Relaxed structures: P4mm PbTiO3(100) on P4mm BaTiO3(110)

3 cells of PbTiO3(100) on 2 of BaTiO3(110), with [001] along [001]; the film is strained by −2.3% and −3.8% in the plane and +2.8% along its normal. The learned potential PET-MAD placed the film on the substrate, for up to three pairs of terminations. DFT then relaxed up to 6 Å on each side of the interface, with the rest of the substrate held and the rest of the film rigid, and the same atoms of each slab alone.

The interface (14 Ba, 87 O, 15 Pb and 29 Ti atoms), relaxed in r2SCAN+rVV10:
145
Lattice="4.0379 0 0 0 11.2463 0 0 0 53.76" pbc="T T F"
O 1.973 1.396 7.285
O 1.973 7.019 7.285
Ba 4.036 5.618 8.306
Ba 4.036 11.241 8.306
Ti 2.059 2.592 8.549
O 3.964 2.929 8.468
Ti 2.059 8.215 8.549
O 3.964 8.552 8.468
O 1.956 4.353 9.792
O 1.956 9.976 9.792
O 1.985 1.456 9.956
O 1.985 7.079 9.956
Ba 0.016 2.79 11.305
Ti 2.103 5.542 11.262
O 3.947 5.612 11.26
Ba 0.016 8.413 11.305
Ti 2.103 11.165 11.262
O 3.947 11.236 11.26
O 1.974 1.406 12.687
O 1.974 4.217 12.687
O 1.974 7.029 12.687
O 1.974 9.841 12.687
Ba 0.013 0 14.093
Ti 2.087 2.812 14.093
O 3.953 2.812 14.093
Ba 0.013 5.623 14.093
Ti 2.087 8.435 14.093
O 3.953 8.435 14.093
O 1.974 1.406 15.499
O 1.974 4.217 15.499
O 1.974 7.029 15.499
O 1.974 9.841 15.499
Ti 2.087 0 16.905
O 3.953 0 16.905
Ba 0.013 2.812 16.905
Ti 2.087 5.623 16.905
O 3.953 5.623 16.905
Ba 0.013 8.435 16.905
O 1.974 1.406 18.311
O 1.974 4.217 18.311
O 1.974 7.029 18.311
O 1.974 9.841 18.311
Ba 0.013 0 19.716
Ti 2.087 2.812 19.716
O 3.953 2.812 19.716
Ba 0.013 5.623 19.716
Ti 2.087 8.435 19.716
O 3.953 8.435 19.716
O 1.967 1.415 21.128
O 1.974 7.087 21.1
O 1.977 9.867 21.147
O 1.961 4.188 21.163
Ba 0.015 8.36 22.391
Ti 2.13 0.006 22.475
O 3.934 0.018 22.508
O 3.911 5.585 22.529
Ba 0.029 2.823 22.556
Ti 2.11 5.5 22.686
O 1.999 1.45 23.933
O 1.959 4.204 24.047
O 1.909 6.972 23.951
O 1.9 10.045 23.997
Ti 2.075 8.495 24.942
O 3.913 8.527 25.017
Ti 2.131 2.638 25.252
O 3.925 2.805 25.432
Ba 0.013 11.101 25.904
Ba 3.999 6.391 26.631
O 1.981 1.285 26.679
O 1.869 8.447 26.733
O 1.895 6.457 28.31
Ti 2.105 1.09 28.556
O 1.859 10.376 28.631
O 3.905 0.977 28.695
O 3.88 8.369 28.706
Ti 2.082 8.511 28.66
O 1.843 2.933 28.81
O 3.915 4.756 28.791
Ti 2.117 4.75 29.047
Pb 0.184 10.439 30.506
O 1.846 0.994 30.709
Pb 0.148 2.76 30.657
O 1.856 8.399 30.653
O 1.88 4.88 30.821
Pb 0.088 6.749 30.823
Ti 2.081 0.991 32.68
O 3.868 1.01 32.699
O 1.778 2.888 32.703
Ti 2.073 8.519 32.724
O 3.865 8.49 32.688
O 1.764 10.367 32.705
Ti 2.094 4.746 32.803
O 3.876 4.778 32.775
O 1.765 6.646 32.767
O 1.823 1.029 34.722
Pb 0.189 2.832 34.723
O 1.823 4.777 34.722
Pb 0.189 6.58 34.723
O 1.823 8.526 34.722
Pb 0.189 10.329 34.723
Ti 2.084 0.989 36.725
O 3.864 1.065 36.726
O 1.765 2.894 36.722
Ti 2.084 4.737 36.725
O 3.864 4.814 36.726
O 1.765 6.642 36.722
Ti 2.084 8.486 36.725
O 3.864 8.562 36.726
O 1.765 10.391 36.722
O 1.823 1.029 38.726
Pb 0.189 2.832 38.727
O 1.823 4.777 38.726
Pb 0.189 6.58 38.727
O 1.823 8.526 38.726
Pb 0.189 10.329 38.727
Ti 2.084 0.989 40.728
O 3.864 1.065 40.729
O 1.765 2.894 40.725
Ti 2.084 4.737 40.728
O 3.864 4.814 40.729
O 1.765 6.642 40.725
Ti 2.084 8.486 40.728
O 3.864 8.562 40.729
O 1.765 10.391 40.725
O 1.816 1.02 42.71
Pb 0.203 2.865 42.693
O 1.816 4.769 42.71
Pb 0.203 6.613 42.693
O 1.816 8.518 42.71
Pb 0.203 10.362 42.693
O 1.725 2.889 44.723
O 1.725 6.637 44.723
O 1.725 10.386 44.723
Ti 2.097 1.012 44.761
O 3.876 1.019 44.761
Ti 2.097 4.76 44.761
O 3.876 4.768 44.761
Ti 2.097 8.509 44.761
O 3.876 8.517 44.761
O 1.8 1.014 46.649
O 1.8 4.763 46.649
O 1.8 8.512 46.649
Pb 0.359 2.886 46.663
Pb 0.359 6.634 46.663
Pb 0.359 10.383 46.663

The strained slab of P4mm PbTiO3(100) alone (45 O, 15 Pb and 15 Ti atoms), relaxed in r2SCAN+rVV10:
75
Lattice="4.0379 0 0 0 11.2463 0 0 0 32" pbc="T T F"
O 1.761 2.732 6.975
O 1.761 6.48 6.975
O 1.761 10.229 6.975
Ti 2.014 0.855 7.246
O 3.805 0.858 7.215
Ti 2.014 4.604 7.246
O 3.805 4.606 7.215
Ti 2.014 8.353 7.246
O 3.805 8.355 7.215
Pb 0.04 2.727 8.972
Pb 0.04 6.475 8.972
Pb 0.04 10.224 8.972
O 1.814 0.859 9.092
O 1.814 4.607 9.092
O 1.814 8.356 9.092
Ti 2.03 0.85 11.13
O 3.811 0.861 11.107
O 1.721 2.732 11.094
Ti 2.03 4.598 11.13
O 3.811 4.61 11.107
O 1.721 6.48 11.094
Ti 2.03 8.347 11.13
O 3.811 8.359 11.107
O 1.721 10.229 11.094
O 1.766 0.877 13.09
Pb 0.132 2.68 13.091
O 1.766 4.626 13.09
Pb 0.132 6.429 13.091
O 1.766 8.374 13.09
Pb 0.132 10.177 13.091
Ti 2.027 0.837 15.092
O 3.807 0.913 15.093
O 1.708 2.742 15.089
Ti 2.027 4.585 15.092
O 3.807 4.662 15.093
O 1.708 6.49 15.089
Ti 2.027 8.334 15.092
O 3.807 8.411 15.093
O 1.708 10.239 15.089
O 1.766 0.877 17.093
Pb 0.132 2.68 17.095
O 1.766 4.626 17.093
Pb 0.132 6.429 17.095
O 1.766 8.374 17.093
Pb 0.132 10.177 17.095
Ti 2.027 0.837 19.096
O 3.807 0.913 19.097
O 1.708 2.742 19.093
Ti 2.027 4.585 19.096
O 3.807 4.662 19.097
O 1.708 6.49 19.093
Ti 2.027 8.334 19.096
O 3.807 8.411 19.097
O 1.708 10.239 19.093
O 1.759 0.868 21.078
Pb 0.146 2.713 21.06
O 1.759 4.617 21.078
Pb 0.146 6.462 21.06
O 1.759 8.366 21.078
Pb 0.146 10.21 21.06
Ti 2.039 0.86 23.128
O 3.818 0.867 23.129
O 1.668 2.737 23.091
Ti 2.039 4.609 23.128
O 3.818 4.616 23.129
O 1.668 6.486 23.091
Ti 2.039 8.357 23.128
O 3.818 8.365 23.129
O 1.668 10.234 23.091
O 1.743 0.862 25.016
Pb 0.302 2.734 25.03
O 1.743 4.611 25.016
Pb 0.302 6.482 25.03
O 1.743 8.36 25.016
Pb 0.302 10.231 25.03

The interface (14 Ba, 87 O, 15 Pb and 29 Ti atoms), relaxed in r2SCAN+rVV10:
145
Lattice="4.0379 0 0 0 11.2463 0 0 0 53.76" pbc="T T F"
O 1.973 1.396 7.051
O 1.973 7.019 7.051
Ba 4.036 5.618 8.073
Ba 4.036 11.241 8.073
O 3.964 2.929 8.234
O 3.964 8.552 8.234
Ti 2.059 2.592 8.315
Ti 2.059 8.215 8.315
O 1.956 4.353 9.558
O 1.956 9.976 9.558
O 1.985 1.456 9.722
O 1.985 7.079 9.722
Ti 2.103 5.542 11.028
O 3.947 5.612 11.026
Ti 2.103 11.165 11.028
O 3.947 11.236 11.026
Ba 0.016 2.79 11.071
Ba 0.016 8.413 11.071
O 1.974 1.406 12.454
O 1.974 4.217 12.454
O 1.974 7.029 12.454
O 1.974 9.841 12.454
Ba 0.013 0 13.86
Ti 2.087 2.812 13.86
O 3.953 2.812 13.86
Ba 0.013 5.623 13.86
Ti 2.087 8.435 13.86
O 3.953 8.435 13.86
O 1.974 1.406 15.265
O 1.974 4.217 15.265
O 1.974 7.029 15.265
O 1.974 9.841 15.265
Ti 2.087 0 16.671
O 3.953 0 16.671
Ba 0.013 2.812 16.671
Ti 2.087 5.623 16.671
O 3.953 5.623 16.671
Ba 0.013 8.435 16.671
O 1.974 1.406 18.077
O 1.974 4.217 18.077
O 1.974 7.029 18.077
O 1.974 9.841 18.077
Ba 0.013 0 19.483
Ti 2.087 2.812 19.483
O 3.953 2.812 19.483
Ba 0.013 5.623 19.483
Ti 2.087 8.435 19.483
O 3.953 8.435 19.483
O 1.969 1.441 20.864
O 1.976 4.235 20.934
O 1.968 7.074 20.851
O 1.979 9.871 20.934
Ba 0.014 8.449 22.233
O 3.941 0.035 22.318
Ba 0.016 2.839 22.268
Ti 2.11 5.571 22.339
O 3.937 5.651 22.307
Ti 2.113 11.221 22.316
O 1.99 1.544 23.583
O 1.984 7.155 23.559
O 1.938 4.433 23.848
O 1.95 10.058 23.839
Ti 2.071 8.323 24.902
Ti 2.078 2.689 24.966
O 3.964 8.573 25.02
O 3.939 2.974 25.074
Ba 4.02 0.011 25.436
Ba 4.027 5.717 25.552
O 1.944 1.458 26.252
O 1.978 7.166 26.258
O 0.32 10.385 28.512
O 0.313 6.464 28.6
Pb 1.897 8.197 28.576
Pb 1.955 0.998 28.681
O 0.338 2.767 28.711
Pb 1.823 4.566 28.754
Ti 0.069 10.269 30.377
O 2.29 6.506 30.48
O 0.373 8.395 30.509
O 2.311 10.268 30.529
Ti 0.061 2.751 30.621
O 2.296 2.841 30.583
O 0.41 4.656 30.581
Ti 0.051 6.525 30.572
O 0.362 0.894 30.655
Pb 1.956 0.793 32.589
O 0.328 2.813 32.606
Pb 1.972 4.622 32.643
O 0.309 6.534 32.561
Pb 1.938 8.441 32.572
O 0.333 10.249 32.603
O 0.385 0.903 34.571
Ti 0.066 2.747 34.574
O 2.324 2.823 34.575
O 0.385 4.652 34.571
Ti 0.066 6.496 34.574
O 2.324 6.572 34.575
O 0.385 8.401 34.571
Ti 0.066 10.245 34.574
O 2.324 10.321 34.575
Pb 1.961 0.841 36.576
O 0.327 2.787 36.575
Pb 1.961 4.59 36.576
O 0.327 6.536 36.575
Pb 1.961 8.339 36.576
O 0.327 10.285 36.575
O 0.385 0.903 38.574
Ti 0.066 2.747 38.577
O 2.324 2.823 38.578
O 0.385 4.652 38.574
Ti 0.066 6.496 38.577
O 2.324 6.572 38.578
O 0.385 8.401 38.574
Ti 0.066 10.245 38.577
O 2.324 10.321 38.578
Pb 1.961 0.841 40.58
O 0.327 2.787 40.578
Pb 1.961 4.59 40.58
O 0.327 6.536 40.578
Pb 1.961 8.339 40.58
O 0.327 10.285 40.578
Ti 0.064 2.759 42.538
Ti 0.064 6.508 42.538
Ti 0.064 10.256 42.538
O 0.377 0.896 42.565
O 2.323 2.777 42.559
O 0.377 4.644 42.565
O 2.323 6.526 42.559
O 0.377 8.393 42.565
O 2.323 10.274 42.559
O 0.285 2.772 44.569
O 0.285 6.521 44.569
O 0.285 10.27 44.569
Pb 2.036 0.882 44.682
Pb 2.036 4.631 44.682
Pb 2.036 8.38 44.682
Ti 0.071 2.762 46.418
Ti 0.071 6.511 46.418
Ti 0.071 10.26 46.418
O 2.32 2.768 46.457
O 2.32 6.517 46.457
O 2.32 10.265 46.457
O 0.322 0.896 46.697
O 0.322 4.644 46.697
O 0.322 8.393 46.697

The strained slab of P4mm PbTiO3(100) alone (45 O, 15 Pb and 15 Ti atoms), relaxed in r2SCAN+rVV10:
75
Lattice="4.0379 0 0 0 11.2463 0 0 0 32" pbc="T T F"
Pb 1.81 0.881 6.969
O 0.361 2.762 6.984
Pb 1.81 4.63 6.969
O 0.361 6.511 6.984
Pb 1.81 8.379 6.97
O 0.361 10.259 6.984
O 0.441 0.888 8.909
Ti 0.077 2.76 8.874
O 2.327 2.768 8.871
O 0.441 4.637 8.909
Ti 0.077 6.509 8.874
O 2.327 6.516 8.871
O 0.441 8.386 8.909
Ti 0.077 10.258 8.874
O 2.327 10.265 8.872
Pb 1.975 0.866 10.941
O 0.349 2.769 10.924
Pb 1.975 4.615 10.94
O 0.349 6.517 10.924
Pb 1.975 8.363 10.94
O 0.349 10.267 10.924
O 0.406 0.893 12.903
Ti 0.087 2.737 12.906
O 2.345 2.813 12.907
O 0.406 4.642 12.903
Ti 0.087 6.486 12.906
O 2.345 6.562 12.907
O 0.406 8.391 12.903
Ti 0.087 10.234 12.906
O 2.345 10.311 12.907
Pb 1.982 0.831 14.909
O 0.347 2.777 14.907
Pb 1.982 4.58 14.909
O 0.347 6.526 14.907
Pb 1.982 8.329 14.909
O 0.347 10.275 14.907
O 0.406 0.893 16.907
Ti 0.087 2.737 16.91
O 2.345 2.813 16.911
O 0.406 4.642 16.907
Ti 0.087 6.486 16.91
O 2.345 6.562 16.911
O 0.406 8.391 16.907
Ti 0.087 10.234 16.91
O 2.345 10.311 16.911
Pb 1.982 0.831 18.912
O 0.347 2.777 18.911
Pb 1.982 4.58 18.912
O 0.347 6.526 18.911
Pb 1.982 8.329 18.912
O 0.347 10.275 18.911
O 0.398 0.886 20.898
Ti 0.085 2.749 20.871
O 2.344 2.767 20.891
O 0.398 4.634 20.898
Ti 0.085 6.497 20.871
O 2.344 6.515 20.891
O 0.398 8.383 20.898
Ti 0.085 10.246 20.871
O 2.344 10.264 20.891
O 0.306 2.762 22.901
O 0.306 6.511 22.901
O 0.306 10.259 22.901
Pb 2.057 0.872 23.015
Pb 2.057 4.621 23.015
Pb 2.057 8.37 23.015
Ti 0.092 2.752 24.751
O 2.341 2.758 24.789
Ti 0.092 6.501 24.751
O 2.341 6.506 24.789
Ti 0.092 10.25 24.751
O 2.341 10.255 24.789
O 0.343 0.885 25.029
O 0.343 4.634 25.029
O 0.343 8.383 25.029
